Relaxed structures from a DFT study of gaseous SbClBr; name: bromochloroantimony

They can include metastable forms and fragments. An ion may have rearranged or come apart. Learned potentials proposed many of the starting structures.

The neutral form of SbClBr (1 Br, 1 Cl and 1 Sb atoms, doublet), relaxed in ωB97X-D3(BJ):
3
pbc="F F F"
Sb -0.577 0.406 -0.773
Cl -0.756 0.748 1.521
Br 1.333 -1.154 -0.747

The cation of SbClBr (1 Br, 1 Cl and 1 Sb atoms, charge +1, singlet), relaxed in ωB97X-D3(BJ):
3
pbc="F F F"
Sb -0.528 0.419 -0.726
Cl -0.744 0.712 1.487
Br 1.272 -1.131 -0.76

The anion of SbClBr (1 Br, 1 Cl and 1 Sb atoms, charge -1, triplet), relaxed in ωB97X-D3(BJ):
3
pbc="F F F"
Sb -0.044 0.039 0.019
Cl -1.879 1.68 0.82
Br 1.923 -1.718 -0.839
